Relaxed surfaces of Ir4GaGe4 (P-4c2)

Miller indices refer to the conventional cell with roughly a = 5.7 Å, c = 18.4 Å. A slab's termination, or an adsorbate's site, needn't be the most stable one. Unless it was free, the lattice is the bulk crystal's, which may come from another functional.

A (104) slab (8 Ga, 32 Ge and 32 Ir atoms), relaxed in RPBE with the first 30 atoms held:
72
Lattice="5.7551 0 0 0 29.569 0 0 0 21.3459" pbc="T T F"
Ir 2.878 6.477 9.275
Ir 2.878 21.261 9.275
Ir 0 2.93 9.461
Ir 0 17.715 9.461
Ga 3.906 11.776 9.626
Ir 2.878 14.138 9.609
Ga 1.849 26.561 9.626
Ir 2.878 28.922 9.609
Ge 4.357 8.249 10.11
Ge 1.398 23.033 10.11
Ge 4.618 4.944 10.476
Ge 1.137 19.729 10.476
Ge 3.808 1.592 10.574
Ge 1.947 16.376 10.574
Ge 0.856 13.28 10.772
Ge 4.899 28.065 10.772
Ga 1.849 10.175 10.916
Ga 3.906 24.96 10.916
Ge 1.398 6.917 11.184
Ge 4.357 21.701 11.184
Ge 1.137 3.495 11.644
Ge 4.618 18.28 11.644
Ir 2.878 12.334 11.956
Ge 3.808 14.606 12.001
Ir 2.878 27.118 11.956
Ge 1.947 29.391 12.001
Ir 0 1.343 12.077
Ir 0 8.735 12.077
Ir 0 16.128 12.077
Ir 0 23.52 12.077
Ge 4.497 3.956 7.433
Ge 1.258 18.74 7.433
Ga 4.269 0.17 7.554
Ga 1.486 14.954 7.554
Ge 1.594 11.521 7.75
Ge 4.161 26.305 7.75
Ge 0.975 8.016 8.292
Ge 4.78 22.8 8.292
Ir 2.954 2.114 8.374
Ir 2.801 16.898 8.374
Ir 0.042 5.797 8.525
Ir 5.713 20.582 8.525
Ge 1.951 4.311 8.627
Ir 5.754 13.19 8.552
Ge 3.804 19.096 8.627
Ir 0.001 27.975 8.552
Ir 2.854 9.607 8.678
Ir 2.901 24.392 8.678
Ge 0.944 0.693 8.897
Ge 4.811 15.478 8.897
Ir 5.741 10.146 9.044
Ir 0.014 24.93 9.044
Ir 2.938 4.974 12.305
Ir 2.817 19.759 12.305
Ir 5.748 5.551 12.612
Ge 4.802 10.938 12.639
Ir 0.007 20.336 12.612
Ge 0.953 25.723 12.639
Ir 2.862 1.99 12.744
Ir 2.893 16.774 12.744
Ir 2.94 9.473 12.973
Ir 0.012 13.225 12.975
Ir 2.816 24.257 12.973
Ir 5.743 28.01 12.975
Ga 3.841 7.203 13.074
Ga 1.914 21.988 13.074
Ge 4.663 3.507 13.486
Ge 1.093 18.292 13.486
Ge 1.473 11.241 13.788
Ge 4.282 26.026 13.788
Ge 4.316 0.244 13.869
Ge 1.439 15.028 13.869

A (104) slab with H added as an adsorbate (8 Ga, 32 Ge, 1 H and 32 Ir atoms), relaxed in RPBE with the first 38 atoms held:
73
Lattice="5.7551 0 0 0 29.569 0 0 0 21.3459" pbc="T T F"
Ge 4.316 0.244 6.227
Ge 1.439 15.028 6.227
Ge 1.473 11.241 6.308
Ge 4.282 26.026 6.308
Ge 4.663 3.507 6.609
Ge 1.093 18.292 6.609
Ga 3.841 7.203 7.022
Ga 1.914 21.988 7.022
Ir 2.94 9.473 7.123
Ir 0.012 13.225 7.121
Ir 2.816 24.257 7.123
Ir 5.743 28.01 7.121
Ir 2.862 1.99 7.352
Ir 2.893 16.774 7.352
Ir 5.748 5.551 7.484
Ge 4.802 10.938 7.457
Ir 0.007 20.336 7.484
Ge 0.953 25.723 7.457
Ir 2.938 4.974 7.791
Ir 2.817 19.759 7.791
Ir 0 1.343 8.019
Ir 0 8.735 8.019
Ir 0 16.128 8.019
Ir 0 23.52 8.019
Ir 2.878 12.334 8.14
Ge 3.808 14.606 8.095
Ir 2.878 27.118 8.14
Ge 1.947 29.391 8.095
Ge 1.137 3.495 8.452
Ge 4.618 18.28 8.452
Ge 1.398 6.917 8.912
Ge 4.357 21.701 8.912
Ga 1.849 10.175 9.18
Ga 3.906 24.96 9.18
Ge 0.856 13.28 9.324
Ge 4.899 28.065 9.324
Ge 3.808 1.592 9.522
Ge 1.947 16.376 9.522
Ge 4.5 4.989 9.598
Ge 1.255 19.783 9.598
Ge 4.642 8.279 10.167
Ge 1.16 23.066 10.152
Ga 4.058 11.909 10.46
Ir 2.899 14.219 10.485
Ga 1.804 26.675 10.494
Ir 2.798 29.021 10.465
Ir 5.727 3.011 10.677
Ir 0.033 17.803 10.658
Ir 2.867 6.688 10.884
Ir 2.906 21.454 10.885
Ir 5.695 25.081 11.087
Ir 0.081 10.262 11.172
Ge 4.844 15.573 11.185
Ge 0.903 0.784 11.261
Ge 1.904 4.487 11.412
Ir 5.75 6.018 11.43
Ir 2.973 9.74 11.406
Ge 3.866 19.259 11.431
Ir 0.018 20.797 11.448
Ir 2.813 24.514 11.412
Ir 5.677 28.079 11.576
Ir 2.889 2.27 11.652
Ir 0.098 13.367 11.725
Ir 2.865 17.042 11.662
Ge 1.112 8.16 11.943
Ge 4.686 22.957 11.894
Ge 1.814 11.742 12.156
Ge 4.069 26.415 12.385
Ga 4.19 0.317 12.504
Ge 4.462 4.151 12.604
Ga 1.583 15.147 12.604
Ge 1.305 18.93 12.603
H 4.99 13.172 13.079

A (104) slab with H added as an adsorbate (8 Ga, 32 Ge, 1 H and 32 Ir atoms), relaxed in RPBE with the first 38 atoms held:
73
Lattice="5.7551 0 0 0 29.569 0 0 0 21.3459" pbc="T T F"
Ge 4.316 0.244 6.227
Ge 1.439 15.028 6.227
Ge 1.473 11.241 6.308
Ge 4.282 26.026 6.308
Ge 4.663 3.507 6.609
Ge 1.093 18.292 6.609
Ga 3.841 7.203 7.022
Ga 1.914 21.988 7.022
Ir 2.94 9.473 7.123
Ir 0.012 13.225 7.121
Ir 2.816 24.257 7.123
Ir 5.743 28.01 7.121
Ir 2.862 1.99 7.352
Ir 2.893 16.774 7.352
Ir 5.748 5.551 7.484
Ge 4.802 10.938 7.457
Ir 0.007 20.336 7.484
Ge 0.953 25.723 7.457
Ir 2.938 4.974 7.791
Ir 2.817 19.759 7.791
Ir 0 1.343 8.019
Ir 0 8.735 8.019
Ir 0 16.128 8.019
Ir 0 23.52 8.019
Ir 2.878 12.334 8.14
Ge 3.808 14.606 8.095
Ir 2.878 27.118 8.14
Ge 1.947 29.391 8.095
Ge 1.137 3.495 8.452
Ge 4.618 18.28 8.452
Ge 1.398 6.917 8.912
Ge 4.357 21.701 8.912
Ga 1.849 10.175 9.18
Ga 3.906 24.96 9.18
Ge 0.856 13.28 9.324
Ge 4.899 28.065 9.324
Ge 3.808 1.592 9.522
Ge 1.947 16.376 9.522
Ge 4.499 5.002 9.598
Ge 1.251 19.756 9.595
Ge 4.596 8.282 10.148
Ge 1.198 23.049 10.117
Ga 3.952 11.885 10.489
Ir 2.951 14.229 10.464
Ga 1.79 26.658 10.462
Ir 2.797 29.013 10.477
Ir 5.719 3.022 10.67
Ir 0.03 17.77 10.661
Ir 2.851 6.673 10.885
Ir 2.903 21.429 10.881
Ir 0.061 10.294 11.091
Ge 0.912 0.808 11.229
Ir 5.742 24.975 11.235
Ge 4.856 15.548 11.251
Ge 1.891 4.484 11.426
Ir 5.737 6.015 11.449
Ir 2.945 9.726 11.412
Ge 3.852 19.225 11.426
Ir 0.011 20.741 11.451
Ir 2.857 24.542 11.508
Ir 0.078 13.279 11.577
Ir 5.722 28.102 11.558
Ir 2.897 2.276 11.658
Ir 2.863 17.017 11.668
Ge 1.07 8.173 11.895
Ge 4.681 22.874 11.934
Ge 1.694 11.625 12.385
H 1.298 24.71 12.393
Ge 4.102 26.467 12.357
Ga 4.21 0.334 12.486
Ga 1.561 15.074 12.52
Ge 4.453 4.156 12.617
Ge 1.294 18.892 12.616

A (104) slab with OH added as an adsorbate (8 Ga, 32 Ge, 1 H, 32 Ir and 1 O atoms), relaxed in RPBE with the first 38 atoms held:
74
Lattice="5.7551 0 0 0 29.569 0 0 0 21.3459" pbc="T T F"
Ge 4.316 0.244 6.227
Ge 1.439 15.028 6.227
Ge 1.473 11.241 6.308
Ge 4.282 26.026 6.308
Ge 4.663 3.507 6.609
Ge 1.093 18.292 6.609
Ga 3.841 7.203 7.022
Ga 1.914 21.988 7.022
Ir 2.94 9.473 7.123
Ir 0.012 13.225 7.121
Ir 2.816 24.257 7.123
Ir 5.743 28.01 7.121
Ir 2.862 1.99 7.352
Ir 2.893 16.774 7.352
Ir 5.748 5.551 7.484
Ge 4.802 10.938 7.457
Ir 0.007 20.336 7.484
Ge 0.953 25.723 7.457
Ir 2.938 4.974 7.791
Ir 2.817 19.759 7.791
Ir 0 1.343 8.019
Ir 0 8.735 8.019
Ir 0 16.128 8.019
Ir 0 23.52 8.019
Ir 2.878 12.334 8.14
Ge 3.808 14.606 8.095
Ir 2.878 27.118 8.14
Ge 1.947 29.391 8.095
Ge 1.137 3.495 8.452
Ge 4.618 18.28 8.452
Ge 1.398 6.917 8.912
Ge 4.357 21.701 8.912
Ga 1.849 10.175 9.18
Ga 3.906 24.96 9.18
Ge 0.856 13.28 9.324
Ge 4.899 28.065 9.324
Ge 3.808 1.592 9.522
Ge 1.947 16.376 9.522
Ge 4.498 5.002 9.598
Ge 1.259 19.777 9.602
Ge 4.593 8.285 10.148
Ge 1.138 23.057 10.173
Ga 3.951 11.888 10.492
Ir 2.957 14.233 10.465
Ga 1.803 26.66 10.509
Ir 2.785 29.013 10.468
Ir 5.715 3.024 10.67
Ir 0.032 17.79 10.671
Ir 2.849 6.671 10.886
Ir 2.895 21.449 10.891
Ir 0.06 10.295 11.09
Ir 5.687 25.067 11.115
Ge 0.895 0.802 11.233
Ge 4.856 15.564 11.254
Ge 1.889 4.48 11.422
Ir 5.737 6.013 11.447
Ir 2.944 9.728 11.413
Ge 3.858 19.256 11.427
Ir 0.012 20.787 11.445
Ir 2.824 24.515 11.367
Ir 0.077 13.291 11.574
Ir 5.7 28.092 11.556
Ir 2.886 2.262 11.655
Ir 2.87 17.04 11.656
Ge 1.068 8.173 11.897
Ge 4.672 22.947 11.894
Ge 1.69 11.632 12.379
Ge 4.034 26.454 12.379
Ga 4.197 0.313 12.501
Ga 1.562 15.095 12.506
Ge 4.439 4.155 12.611
Ge 1.303 18.926 12.606
O 3.7 26.659 14.168
H 3.017 26.024 14.449

A (104) slab with OH added as an adsorbate (8 Ga, 32 Ge, 1 H, 32 Ir and 1 O atoms), relaxed in RPBE with the first 38 atoms held:
74
Lattice="5.7551 0 0 0 29.569 0 0 0 21.3459" pbc="T T F"
Ge 4.316 0.244 6.227
Ge 1.439 15.028 6.227
Ge 1.473 11.241 6.308
Ge 4.282 26.026 6.308
Ge 4.663 3.507 6.609
Ge 1.093 18.292 6.609
Ga 3.841 7.203 7.022
Ga 1.914 21.988 7.022
Ir 2.94 9.473 7.123
Ir 0.012 13.225 7.121
Ir 2.816 24.257 7.123
Ir 5.743 28.01 7.121
Ir 2.862 1.99 7.352
Ir 2.893 16.774 7.352
Ir 5.748 5.551 7.484
Ge 4.802 10.938 7.457
Ir 0.007 20.336 7.484
Ge 0.953 25.723 7.457
Ir 2.938 4.974 7.791
Ir 2.817 19.759 7.791
Ir 0 1.343 8.019
Ir 0 8.735 8.019
Ir 0 16.128 8.019
Ir 0 23.52 8.019
Ir 2.878 12.334 8.14
Ge 3.808 14.606 8.095
Ir 2.878 27.118 8.14
Ge 1.947 29.391 8.095
Ge 1.137 3.495 8.452
Ge 4.618 18.28 8.452
Ge 1.398 6.917 8.912
Ge 4.357 21.701 8.912
Ga 1.849 10.175 9.18
Ga 3.906 24.96 9.18
Ge 0.856 13.28 9.324
Ge 4.899 28.065 9.324
Ge 3.808 1.592 9.522
Ge 1.947 16.376 9.522
Ge 4.5 5.006 9.6
Ge 1.256 19.784 9.601
Ge 4.594 8.292 10.15
Ge 1.167 23.079 10.149
Ga 3.952 11.891 10.492
Ir 2.956 14.235 10.466
Ga 1.799 26.686 10.504
Ir 2.833 29.036 10.52
Ir 5.709 3.013 10.68
Ir 0.035 17.791 10.669
Ir 2.845 6.682 10.884
Ir 2.906 21.454 10.883
Ir 0.06 10.301 11.095
Ir 5.707 25.078 11.118
Ge 4.858 15.564 11.249
Ge 0.868 0.778 11.26
Ge 1.873 4.492 11.404
Ir 2.945 9.733 11.415
Ge 3.863 19.26 11.431
Ir 2.827 24.513 11.41
Ir 5.724 6.019 11.459
Ir 0.019 20.779 11.456
Ir 5.678 28.099 11.547
Ir 2.867 2.281 11.609
Ir 0.079 13.295 11.575
Ir 2.872 17.041 11.659
Ge 1.067 8.18 11.894
Ge 4.699 22.948 11.884
Ge 4.042 26.458 12.313
Ge 1.693 11.636 12.381
Ga 1.565 15.097 12.509
Ge 4.432 4.13 12.587
Ge 1.303 18.913 12.611
Ga 4.079 0.221 12.677
O 3.945 0.398 14.5
H 4.655 29.471 14.942

A (104) slab (8 Ga, 32 Ge and 32 Ir atoms), relaxed in RPBE with the first 38 atoms held:
72
Lattice="5.7551 0 0 0 29.569 0 0 0 21.3459" pbc="T T F"
Ge 4.316 0.244 6.227
Ge 1.439 15.028 6.227
Ge 1.473 11.241 6.308
Ge 4.282 26.026 6.308
Ge 4.663 3.507 6.609
Ge 1.093 18.292 6.609
Ga 3.841 7.203 7.022
Ga 1.914 21.988 7.022
Ir 2.94 9.473 7.123
Ir 0.012 13.225 7.121
Ir 2.816 24.257 7.123
Ir 5.743 28.01 7.121
Ir 2.862 1.99 7.352
Ir 2.893 16.774 7.352
Ir 5.748 5.551 7.484
Ge 4.802 10.938 7.457
Ir 0.007 20.336 7.484
Ge 0.953 25.723 7.457
Ir 2.938 4.974 7.791
Ir 2.817 19.759 7.791
Ir 0 1.343 8.019
Ir 0 8.735 8.019
Ir 0 16.128 8.019
Ir 0 23.52 8.019
Ir 2.878 12.334 8.14
Ge 3.808 14.606 8.095
Ir 2.878 27.118 8.14
Ge 1.947 29.391 8.095
Ge 1.137 3.495 8.452
Ge 4.618 18.28 8.452
Ge 1.398 6.917 8.912
Ge 4.357 21.701 8.912
Ga 1.849 10.175 9.18
Ga 3.906 24.96 9.18
Ge 0.856 13.28 9.324
Ge 4.899 28.065 9.324
Ge 3.808 1.592 9.522
Ge 1.947 16.376 9.522
Ge 4.501 4.993 9.599
Ge 1.253 19.777 9.599
Ge 4.594 8.28 10.148
Ge 1.162 23.065 10.147
Ga 3.952 11.89 10.493
Ir 2.957 14.235 10.465
Ga 1.804 26.675 10.494
Ir 2.797 29.02 10.465
Ir 5.721 3.009 10.674
Ir 0.033 17.792 10.675
Ir 2.85 6.667 10.884
Ir 2.905 21.451 10.884
Ir 0.06 10.293 11.091
Ir 5.695 25.078 11.09
Ge 0.898 0.78 11.253
Ge 4.856 15.564 11.255
Ge 1.89 4.476 11.432
Ir 5.737 6.009 11.447
Ir 2.945 9.728 11.411
Ge 3.864 19.26 11.43
Ir 0.018 20.792 11.449
Ir 2.81 24.513 11.412
Ir 0.078 13.292 11.575
Ir 5.677 28.077 11.575
Ir 2.884 2.261 11.655
Ir 2.87 17.044 11.655
Ge 1.072 8.17 11.89
Ge 4.684 22.955 11.889
Ge 1.69 11.63 12.38
Ge 4.066 26.414 12.381
Ga 4.188 0.313 12.506
Ga 1.566 15.097 12.508
Ge 4.452 4.14 12.611
Ge 1.303 18.923 12.611
